Relaxed structures from a DFT study of the reaction H* + H* → H2(g) (recombinative desorption) at two neighbouring rebonded atoms at a step's foot (Si-H and Si-H) on H-covered Si(001)-2×1 with rebonded SB steps

They can include metastable forms and reference structures, such as a clean host or a free molecule. Learned potentials proposed many of the starting structures, and made any amorphous part.

A slab (H92Si204), relaxed in r2SCAN+rVV10 with the first 128 atoms held:
296
Lattice="15.3748 0 0 0 30.7495 0 0 0 22.5" pbc="T T F"
H 1.922 0.789 6
H 5.766 0.789 6
H 9.609 0.789 6
H 13.453 0.789 6
H 1.922 3.055 6
H 5.766 3.055 6
H 9.609 3.055 6
H 13.453 3.055 6
H 1.922 4.633 6
H 5.766 4.633 6
H 9.609 4.633 6
H 13.453 4.633 6
H 1.922 6.899 6
H 5.766 6.899 6
H 9.609 6.899 6
H 13.453 6.899 6
H 1.922 8.476 6
H 5.766 8.476 6
H 9.609 8.476 6
H 13.453 8.476 6
H 1.922 10.742 6
H 5.766 10.742 6
H 9.609 10.742 6
H 13.453 10.742 6
H 1.922 12.32 6
H 5.766 12.32 6
H 9.609 12.32 6
H 13.453 12.32 6
H 1.922 14.586 6
H 5.766 14.586 6
H 9.609 14.586 6
H 13.453 14.586 6
H 1.922 16.164 6
H 5.766 16.164 6
H 9.609 16.164 6
H 13.453 16.164 6
H 1.922 18.43 6
H 5.766 18.43 6
H 9.609 18.43 6
H 13.453 18.43 6
H 1.922 20.007 6
H 5.766 20.007 6
H 9.609 20.007 6
H 13.453 20.007 6
H 1.922 22.273 6
H 5.766 22.273 6
H 9.609 22.273 6
H 13.453 22.273 6
H 1.922 23.851 6
H 5.766 23.851 6
H 9.609 23.851 6
H 13.453 23.851 6
H 1.922 26.117 6
H 5.766 26.117 6
H 9.609 26.117 6
H 13.453 26.117 6
H 1.922 27.695 6
H 5.766 27.695 6
H 9.609 27.695 6
H 13.453 27.695 6
H 1.922 29.961 6
H 5.766 29.961 6
H 9.609 29.961 6
H 13.453 29.961 6
Si 1.922 1.922 6.968
Si 5.766 1.922 6.968
Si 9.609 1.922 6.968
Si 13.453 1.922 6.968
Si 1.922 5.766 6.968
Si 5.766 5.766 6.968
Si 9.609 5.766 6.968
Si 13.453 5.766 6.968
Si 1.922 9.609 6.968
Si 5.766 9.609 6.968
Si 9.609 9.609 6.968
Si 13.453 9.609 6.968
Si 1.922 13.453 6.968
Si 5.766 13.453 6.968
Si 9.609 13.453 6.968
Si 13.453 13.453 6.968
Si 1.922 17.297 6.968
Si 5.766 17.297 6.968
Si 9.609 17.297 6.968
Si 13.453 17.297 6.968
Si 1.922 21.14 6.968
Si 5.766 21.14 6.968
Si 9.609 21.14 6.968
Si 13.453 21.14 6.968
Si 1.922 24.984 6.968
Si 5.766 24.984 6.968
Si 9.609 24.984 6.968
Si 13.453 24.984 6.968
Si 1.922 28.828 6.968
Si 5.766 28.828 6.968
Si 9.609 28.828 6.968
Si 13.453 28.828 6.968
Si 0 1.922 8.327
Si 3.844 1.922 8.327
Si 7.687 1.922 8.327
Si 11.531 1.922 8.327
Si 0 5.766 8.327
Si 3.844 5.766 8.327
Si 7.687 5.766 8.327
Si 11.531 5.766 8.327
Si 0 9.609 8.327
Si 3.844 9.609 8.327
Si 7.687 9.609 8.327
Si 11.531 9.609 8.327
Si 0 13.453 8.327
Si 3.844 13.453 8.327
Si 7.687 13.453 8.327
Si 11.531 13.453 8.327
Si 0 17.297 8.327
Si 3.844 17.297 8.327
Si 7.687 17.297 8.327
Si 11.531 17.297 8.327
Si 0 21.14 8.327
Si 3.844 21.14 8.327
Si 7.687 21.14 8.327
Si 11.531 21.14 8.327
Si 0 24.984 8.327
Si 3.844 24.984 8.327
Si 7.687 24.984 8.327
Si 11.531 24.984 8.327
Si 0 28.828 8.327
Si 3.844 28.828 8.327
Si 7.687 28.828 8.327
Si 11.531 28.828 8.327
Si 0 3.844 9.63
Si 3.844 3.844 9.63
Si 7.688 3.844 9.63
Si 11.531 3.844 9.63
Si 3.863 11.526 9.616
Si 7.668 11.526 9.616
Si 11.551 11.526 9.616
Si 15.355 11.526 9.616
Si 3.863 26.911 9.616
Si 7.668 26.911 9.616
Si 11.551 26.911 9.616
Si 15.355 26.911 9.616
Si 3.869 15.38 9.669
Si 7.662 15.38 9.669
Si 11.556 15.38 9.669
Si 15.35 15.38 9.669
Si 3.877 19.218 9.711
Si 7.654 19.218 9.711
Si 11.564 19.218 9.711
Si 15.342 19.218 9.711
Si 3.869 23.056 9.669
Si 7.662 23.057 9.669
Si 11.556 23.056 9.669
Si 15.35 23.056 9.669
Si 3.846 7.718 9.794
Si 7.685 7.718 9.794
Si 11.533 7.718 9.794
Si 15.373 7.718 9.794
Si 3.846 30.719 9.794
Si 7.685 30.719 9.794
Si 11.533 30.719 9.794
Si 15.373 30.719 9.795
Si 1.922 3.844 10.944
Si 5.766 3.844 10.944
Si 9.609 3.844 10.944
Si 13.453 3.844 10.944
Si 1.922 11.497 10.869
Si 9.609 11.497 10.869
Si 1.922 26.94 10.869
Si 9.609 26.94 10.869
Si 5.765 11.58 10.958
Si 13.453 11.58 10.958
Si 1.922 15.381 10.953
Si 9.609 15.381 10.953
Si 1.922 19.218 11.006
Si 9.609 19.218 11.006
Si 1.922 23.056 10.953
Si 9.609 23.056 10.953
Si 5.766 26.857 10.958
Si 13.453 26.857 10.958
Si 5.766 15.428 11.073
Si 13.453 15.428 11.073
Si 5.765 23.009 11.073
Si 13.453 23.009 11.073
Si 1.922 7.758 11.234
Si 5.766 7.778 11.245
Si 9.609 7.758 11.234
Si 13.453 7.778 11.245
Si 5.765 19.218 11.174
Si 13.453 19.218 11.174
Si 1.922 30.679 11.234
Si 5.766 30.659 11.245
Si 9.609 30.679 11.234
Si 13.453 30.659 11.245
Si 1.922 13.394 12.161
Si 9.609 13.394 12.161
Si 1.922 25.043 12.161
Si 9.609 25.043 12.161
Si 5.766 13.47 12.338
Si 13.453 13.47 12.338
Si 1.922 17.269 12.304
Si 9.609 17.269 12.304
Si 1.922 21.168 12.304
Si 9.609 21.168 12.304
Si 5.766 24.967 12.338
Si 13.453 24.966 12.338
Si 1.922 2.01 12.428
Si 5.766 2.003 12.426
Si 9.609 2.01 12.428
Si 13.453 2.003 12.426
Si 1.922 5.678 12.428
Si 5.766 5.684 12.426
Si 9.609 5.678 12.428
Si 13.453 5.684 12.426
Si 1.922 9.849 12.525
Si 9.609 9.849 12.525
Si 1.922 28.588 12.525
Si 9.609 28.588 12.525
Si 5.766 9.879 12.559
Si 13.453 9.879 12.559
Si 5.766 17.272 12.556
Si 13.453 17.272 12.556
Si 5.766 21.164 12.556
Si 13.453 21.164 12.556
Si 5.766 28.558 12.559
Si 13.453 28.557 12.559
Si -0.001 2.638 13.641
Si 3.845 2.638 13.641
Si 7.686 2.638 13.641
Si 11.533 2.638 13.641
Si 3.845 5.049 13.641
Si 7.686 5.049 13.641
Si 11.533 5.049 13.641
Si 15.373 5.049 13.641
Si 0.062 13.134 13.567
Si 3.781 13.134 13.567
Si 7.75 13.134 13.567
Si 11.469 13.134 13.567
Si 0.062 25.303 13.567
Si 3.781 25.303 13.567
Si 7.75 25.303 13.567
Si 11.469 25.303 13.567
Si 0.024 10.635 13.736
Si 3.82 10.635 13.736
Si 7.711 10.635 13.736
Si 11.507 10.635 13.736
Si 0.024 27.802 13.736
Si 3.82 27.802 13.736
Si 7.711 27.802 13.736
Si 11.507 27.802 13.736
Si 0.116 17.181 13.804
Si 3.728 17.181 13.803
Si 7.803 17.181 13.804
Si 11.416 17.181 13.803
Si 0.116 21.256 13.804
Si 3.728 21.256 13.804
Si 7.803 21.256 13.803
Si 11.415 21.256 13.803
Si 0.712 15.067 14.9
Si 3.132 15.067 14.9
Si 8.399 15.067 14.9
Si 10.82 15.067 14.9
Si 0.712 23.37 14.9
Si 3.132 23.37 14.9
Si 8.399 23.369 14.9
Si 10.819 23.369 14.9
H -0.001 2.112 15.039
H 3.845 2.112 15.039
H 7.687 2.112 15.039
H 11.532 2.112 15.039
H -0.001 5.575 15.039
H 3.844 5.575 15.039
H 7.687 5.575 15.039
H 11.532 5.575 15.039
Si 0.715 19.218 14.98
Si 3.129 19.218 14.98
Si 8.402 19.219 14.98
Si 10.817 19.218 14.98
H 0.04 10.144 15.146
H 3.804 10.144 15.146
H 7.727 10.144 15.146
H 11.491 10.144 15.146
H 0.039 28.293 15.146
H 3.804 28.293 15.146
H 7.727 28.293 15.146
H 11.492 28.293 15.146
H 0.227 15.068 16.313
H 3.617 15.068 16.313
H 7.915 15.068 16.313
H 11.304 15.068 16.313
H 0.227 23.369 16.313
H 3.617 23.369 16.313
H 7.914 23.369 16.313
H 11.304 23.369 16.313
H 0.221 19.218 16.39
H 3.623 19.218 16.39
H 7.908 19.218 16.39
H 11.31 19.218 16.39

A slab (H90Si204), relaxed in r2SCAN+rVV10 with the first 128 atoms held:
294
Lattice="15.3748 0 0 0 30.7495 0 0 0 22.5" pbc="T T F"
H 1.922 0.789 6
H 5.766 0.789 6
H 9.609 0.789 6
H 13.453 0.789 6
H 1.922 3.055 6
H 5.766 3.055 6
H 9.609 3.055 6
H 13.453 3.055 6
H 1.922 4.633 6
H 5.766 4.633 6
H 9.609 4.633 6
H 13.453 4.633 6
H 1.922 6.899 6
H 5.766 6.899 6
H 9.609 6.899 6
H 13.453 6.899 6
H 1.922 8.476 6
H 5.766 8.476 6
H 9.609 8.476 6
H 13.453 8.476 6
H 1.922 10.742 6
H 5.766 10.742 6
H 9.609 10.742 6
H 13.453 10.742 6
H 1.922 12.32 6
H 5.766 12.32 6
H 9.609 12.32 6
H 13.453 12.32 6
H 1.922 14.586 6
H 5.766 14.586 6
H 9.609 14.586 6
H 13.453 14.586 6
H 1.922 16.164 6
H 5.766 16.164 6
H 9.609 16.164 6
H 13.453 16.164 6
H 1.922 18.43 6
H 5.766 18.43 6
H 9.609 18.43 6
H 13.453 18.43 6
H 1.922 20.007 6
H 5.766 20.007 6
H 9.609 20.007 6
H 13.453 20.007 6
H 1.922 22.273 6
H 5.766 22.273 6
H 9.609 22.273 6
H 13.453 22.273 6
H 1.922 23.851 6
H 5.766 23.851 6
H 9.609 23.851 6
H 13.453 23.851 6
H 1.922 26.117 6
H 5.766 26.117 6
H 9.609 26.117 6
H 13.453 26.117 6
H 1.922 27.695 6
H 5.766 27.695 6
H 9.609 27.695 6
H 13.453 27.695 6
H 1.922 29.961 6
H 5.766 29.961 6
H 9.609 29.961 6
H 13.453 29.961 6
Si 1.922 1.922 6.968
Si 5.766 1.922 6.968
Si 9.609 1.922 6.968
Si 13.453 1.922 6.968
Si 1.922 5.766 6.968
Si 5.766 5.766 6.968
Si 9.609 5.766 6.968
Si 13.453 5.766 6.968
Si 1.922 9.609 6.968
Si 5.766 9.609 6.968
Si 9.609 9.609 6.968
Si 13.453 9.609 6.968
Si 1.922 13.453 6.968
Si 5.766 13.453 6.968
Si 9.609 13.453 6.968
Si 13.453 13.453 6.968
Si 1.922 17.297 6.968
Si 5.766 17.297 6.968
Si 9.609 17.297 6.968
Si 13.453 17.297 6.968
Si 1.922 21.14 6.968
Si 5.766 21.14 6.968
Si 9.609 21.14 6.968
Si 13.453 21.14 6.968
Si 1.922 24.984 6.968
Si 5.766 24.984 6.968
Si 9.609 24.984 6.968
Si 13.453 24.984 6.968
Si 1.922 28.828 6.968
Si 5.766 28.828 6.968
Si 9.609 28.828 6.968
Si 13.453 28.828 6.968
Si 0 1.922 8.327
Si 3.844 1.922 8.327
Si 7.687 1.922 8.327
Si 11.531 1.922 8.327
Si 0 5.766 8.327
Si 3.844 5.766 8.327
Si 7.687 5.766 8.327
Si 11.531 5.766 8.327
Si 0 9.609 8.327
Si 3.844 9.609 8.327
Si 7.687 9.609 8.327
Si 11.531 9.609 8.327
Si 0 13.453 8.327
Si 3.844 13.453 8.327
Si 7.687 13.453 8.327
Si 11.531 13.453 8.327
Si 0 17.297 8.327
Si 3.844 17.297 8.327
Si 7.687 17.297 8.327
Si 11.531 17.297 8.327
Si 0 21.14 8.327
Si 3.844 21.14 8.327
Si 7.687 21.14 8.327
Si 11.531 21.14 8.327
Si 0 24.984 8.327
Si 3.844 24.984 8.327
Si 7.687 24.984 8.327
Si 11.531 24.984 8.327
Si 0 28.828 8.327
Si 3.844 28.828 8.327
Si 7.687 28.828 8.327
Si 11.531 28.828 8.327
Si 0.001 3.844 9.63
Si 3.844 3.844 9.629
Si 7.685 3.843 9.629
Si 11.529 3.843 9.63
Si 3.874 11.528 9.611
Si 7.678 11.518 9.635
Si 11.538 11.527 9.619
Si 15.371 11.526 9.61
Si 3.863 26.911 9.615
Si 7.668 26.911 9.615
Si 11.551 26.911 9.616
Si 15.355 26.911 9.616
Si 3.872 15.381 9.668
Si 7.657 15.383 9.668
Si 11.554 15.382 9.667
Si 15.355 15.382 9.666
Si 3.877 19.219 9.71
Si 7.653 19.219 9.71
Si 11.563 19.219 9.711
Si 15.342 19.219 9.711
Si 3.868 23.057 9.668
Si 7.662 23.057 9.668
Si 11.556 23.057 9.669
Si 15.35 23.057 9.669
Si 0.004 7.714 9.787
Si 3.849 7.718 9.796
Si 7.673 7.715 9.793
Si 11.521 7.718 9.792
Si 3.846 30.719 9.794
Si 7.685 30.719 9.794
Si 11.533 30.719 9.795
Si 15.373 30.719 9.795
Si 1.922 3.844 10.944
Si 5.764 3.847 10.945
Si 9.607 3.841 10.942
Si 13.452 3.841 10.943
Si 1.933 11.497 10.867
Si 9.627 11.495 10.93
Si 13.452 11.598 10.936
Si 9.606 15.392 10.948
Si 1.922 26.94 10.869
Si 9.609 26.941 10.869
Si 5.769 11.572 10.962
Si 1.925 15.382 10.952
Si 1.922 19.219 11.005
Si 9.608 19.222 11.005
Si 1.922 23.056 10.953
Si 9.609 23.058 10.952
Si 5.765 26.858 10.957
Si 13.453 26.858 10.958
Si 5.765 15.421 11.078
Si 13.455 15.444 11.063
Si 5.765 23.009 11.072
Si 13.453 23.01 11.073
Si 1.921 7.758 11.233
Si 9.596 7.75 11.232
Si 13.451 7.757 11.219
Si 5.764 19.218 11.174
Si 13.452 19.222 11.174
Si 1.922 30.68 11.234
Si 5.765 30.66 11.245
Si 9.609 30.679 11.234
Si 13.453 30.659 11.245
Si 5.761 7.797 11.254
Si 1.933 13.394 12.158
Si 9.572 13.422 12.174
Si 1.922 25.043 12.161
Si 9.609 25.044 12.161
Si 5.781 13.462 12.341
Si 13.467 13.487 12.324
Si 1.923 17.27 12.303
Si 9.603 17.276 12.304
Si 1.922 21.168 12.303
Si 9.608 21.171 12.303
Si 5.765 24.967 12.337
Si 13.453 24.968 12.338
Si 1.922 2.01 12.428
Si 5.764 2.005 12.425
Si 9.607 2.009 12.429
Si 13.452 2.003 12.427
Si 1.922 5.678 12.427
Si 5.764 5.692 12.422
Si 9.602 5.673 12.427
Si 13.452 5.679 12.427
Si 1.921 9.849 12.524
Si 13.469 9.852 12.515
Si 1.922 28.588 12.525
Si 9.609 28.589 12.525
Si 9.452 9.789 12.605
Si 5.811 9.893 12.569
Si 5.766 17.272 12.554
Si 13.453 17.277 12.558
Si 5.765 21.165 12.555
Si 13.453 21.167 12.557
Si 5.765 28.558 12.559
Si 13.453 28.558 12.559
Si 11.446 10.728 13.36
Si 11.466 13.205 13.53
Si 3.845 2.641 13.641
Si 7.683 2.64 13.642
Si 11.531 2.64 13.64
Si 15.373 2.638 13.641
Si 0 5.05 13.641
Si 3.847 5.052 13.64
Si 7.679 5.051 13.642
Si 11.528 5.051 13.639
Si 0.068 13.143 13.56
Si 3.791 13.123 13.565
Si 7.744 13.099 13.598
Si 0.062 25.303 13.567
Si 3.781 25.303 13.567
Si 7.749 25.305 13.567
Si 11.468 25.304 13.567
Si 0.015 10.65 13.725
Si 3.834 10.619 13.727
Si 0.024 27.802 13.736
Si 3.82 27.802 13.736
Si 7.711 27.803 13.736
Si 11.507 27.803 13.736
Si 0.117 17.183 13.803
Si 3.729 17.179 13.803
Si 7.799 17.183 13.806
Si 11.412 17.19 13.802
Si 0.116 21.257 13.804
Si 3.728 21.256 13.803
Si 7.802 21.26 13.803
Si 11.414 21.26 13.803
Si 7.652 10.543 14.003
Si 0.717 15.071 14.9
Si 3.138 15.061 14.895
Si 8.373 15.063 14.894
Si 10.793 15.093 14.915
Si 0.712 23.37 14.9
Si 3.132 23.369 14.9
Si 8.398 23.372 14.9
Si 10.818 23.372 14.901
H 3.844 2.114 15.039
H 7.685 2.111 15.038
H 11.531 2.117 15.039
H 15.373 2.114 15.039
H 3.843 5.577 15.037
H 7.686 5.578 15.039
H 11.53 5.578 15.036
H 15.372 5.577 15.038
Si 0.716 19.22 14.981
Si 3.13 19.217 14.979
Si 8.397 19.223 14.979
Si 10.812 19.225 14.982
H 3.803 10.139 15.14
H 15.37 10.147 15.129
H 0.039 28.294 15.146
H 3.804 28.294 15.145
H 7.727 28.295 15.145
H 11.491 28.294 15.146
H 0.228 15.065 16.312
H 3.616 15.066 16.31
H 7.906 15.086 16.314
H 11.303 15.071 16.318
H 0.228 23.369 16.314
H 3.617 23.369 16.313
H 7.913 23.371 16.313
H 11.303 23.37 16.314
H 0.221 19.218 16.39
H 3.623 19.218 16.39
H 7.905 19.224 16.39
H 11.309 19.222 16.39
